Relaxed structures from a DFT study of the aqueous equilibrium [CrO2F(OH)] + HF ⇌ [CrO2F2] + H2O

They can include metastable forms and fragments. Learned potentials proposed many of the starting structures.

A dissolved species (1 Cr, 2 F and 2 O atoms, singlet), relaxed in B3LYP-D4 in a continuum of water:
5
pbc="F F F"
Cr 0.003 -0.023 -0.015
F 0.804 1.45 -0.405
F -0.975 0.169 1.388
O -0.884 -0.462 -1.205
O 1.053 -1.133 0.236

A dissolved species (1 Cr, 2 F, 4 H and 4 O atoms, singlet), relaxed in B3LYP-D4 in a continuum of water:
11
pbc="F F F"
Cr 0.503 -0.242 -0.951
F -0.139 -1.786 -0.303
F 0.691 1.527 -0.736
O 1.996 -0.643 -1.152
O -0.132 -0.27 -2.374
O 0.933 -0.062 1.304
O -1.553 0.374 -0.126
H 0.724 0.823 1.646
H 0.378 -0.671 1.818
H -1.517 1.219 0.35
H -1.884 -0.27 0.522

A dissolved species (1 Cr, 2 F, 2 H and 3 O atoms, singlet), relaxed in B3LYP-D4 in a continuum of water:
8
pbc="F F F"
Cr 0.788 -0.249 0.14
F 0.188 0.342 1.703
F 0.22 -1.184 -1.258
O 1.75 -1.336 0.71
O 1.678 0.882 -0.433
O -1.174 0.631 -0.334
H -1.743 0.797 0.437
H -1.707 0.117 -0.965

A dissolved species with 12 outer waters (1 Cr, 2 F, 24 H and 14 O atoms, singlet), relaxed in B3LYP-D4 in a continuum of water:
41
pbc="F F F"
Cr -0.479 2.861 -1.848
F 1.27 2.982 -1.647
F -1.794 3.983 -1.491
O -0.506 3.02 -3.403
O -0.923 1.408 -1.555
O -0.301 3.211 0.357
H 0.462 2.696 0.757
H -0.163 4.144 0.588
O -0.421 -1.547 -0.89
H -0.249 -2.487 -0.648
H -1.323 -1.503 -1.293
O 1.532 1.626 1.385
H 2.194 1.202 0.76
H 2.03 1.899 2.17
O 0.342 -4.021 0.081
H 0.618 -3.629 0.943
H -0.373 -4.637 0.299
O 1.584 -0.449 -2.364
H 0.82 -0.847 -1.873
H 1.204 0.3 -2.847
O 1.158 -2.566 2.282
H 1.069 -2.838 3.208
H 0.58 -1.766 2.169
O -3.952 0.941 -0.724
H -4.844 0.79 -0.377
H -3.396 1.156 0.071
O -2.36 1.546 1.402
H -1.743 0.788 1.533
H -1.768 2.255 1.077
O -2.883 -1.213 -2.017
H -3.492 -1.959 -1.913
H -3.311 -0.458 -1.537
O 3.181 0.367 -0.266
H 2.632 0.099 -1.043
H 3.364 -0.473 0.219
O -0.348 -0.404 1.587
H 0.339 0.302 1.556
H -0.401 -0.751 0.66
O 3.608 -1.977 1.152
H 4.271 -1.858 1.848
H 2.771 -2.193 1.63

A dissolved species with 12 outer waters (1 Cr, 2 F, 28 H and 16 O atoms, singlet), relaxed in B3LYP-D4 in a continuum of water:
47
pbc="F F F"
Cr -0.039 -0.562 -0.328
F 0.262 -1.893 0.826
F -0.82 1.025 -0.764
O 1.435 -0.172 -0.661
O -0.533 -1.4 -1.547
O 0.156 0.626 1.597
O -2.101 -0.773 0.583
H -0.67 1.139 1.754
H 0.26 0.037 2.394
H -2.393 0.105 0.917
H -2.083 -1.357 1.395
O -3.644 -1.518 -1.584
H -4.577 -1.409 -1.348
H -3.142 -1.28 -0.769
O 3.609 -2.001 0.924
H 4.403 -2.52 0.728
H 3.902 -1.055 0.885
O -2.379 1.723 1.755
H -2.58 2.517 1.234
H -2.855 1.836 2.593
O -2.855 0.149 -3.62
H -3.138 -0.436 -2.873
H -3.149 1.036 -3.364
O -0.196 0.369 -4.382
H 0.174 1.071 -3.801
H -1.125 0.256 -4.073
O 0.359 -1.019 3.71
H 0.43 -0.622 4.591
H 1.155 -1.611 3.605
O -0.196 1.266 -6.973
H -0.76 2.053 -6.992
H -0.215 0.967 -6.029
O -1.968 -2.212 2.837
H -2.69 -2.021 3.455
H -1.161 -1.819 3.249
O 4.393 0.611 0.796
H 5.05 0.819 1.477
H 3.646 1.243 0.957
O 2.449 -2.651 3.292
H 3.133 -2.614 3.977
H 2.912 -2.407 2.448
O 0.758 2.339 -2.615
H 0.409 3.219 -2.825
H 0.203 2.02 -1.876
O 2.283 2.311 1.157
H 2.381 2.881 1.934
H 1.506 1.735 1.356

A dissolved species with 12 outer waters (1 Cr, 2 F, 28 H and 16 O atoms, singlet), relaxed in B3LYP-D4 in a continuum of water:
47
pbc="F F F"
Cr 2.085 -0.646 -0.676
F 1.509 -2.348 -0.601
F 2.001 1.072 -0.161
O 3.605 -0.89 -0.372
O 1.993 -0.44 -2.221
O 1.696 -0.934 1.555
O -0.115 -0.362 -0.509
H 1.499 -0.076 2.007
H 0.873 -1.463 1.645
H -0.341 0.503 -0.072
H -0.472 -1.049 0.124
O -1.473 -0.41 -2.876
H -2.223 0.212 -2.714
H -0.986 -0.423 -2.015
O 1.134 1.479 2.736
H 0.901 1.489 3.676
H 1.985 1.99 2.655
O 5.002 0.423 1.884
H 4.554 -0.083 1.183
H 4.965 -0.155 2.661
O -2.227 -3.047 -2.745
H -2.01 -2.084 -2.83
H -3.175 -3.11 -2.941
O 0.258 1.693 -3.597
H 1.13 1.391 -3.299
H -0.318 0.902 -3.483
O -0.771 1.889 0.839
H -0.108 1.833 1.573
H -1.638 1.787 1.26
O -0.834 -2.124 1.355
H -1.167 -2.894 0.83
H -1.605 -1.735 1.829
O -3.319 1.6 -2.365
H -3.874 1.452 -1.585
H -2.606 2.216 -2.06
O -1.598 -4.141 -0.302
H -2.365 -4.666 -0.029
H -1.855 -3.742 -1.172
O -1.141 3.136 -1.657
H -0.901 2.772 -0.779
H -0.545 2.682 -2.297
O 3.503 2.691 2.33
H 4.085 1.903 2.194
H 3.889 3.166 3.081
O -2.923 -0.872 2.674
H -3.503 -0.424 2.038
H -2.573 -0.156 3.228
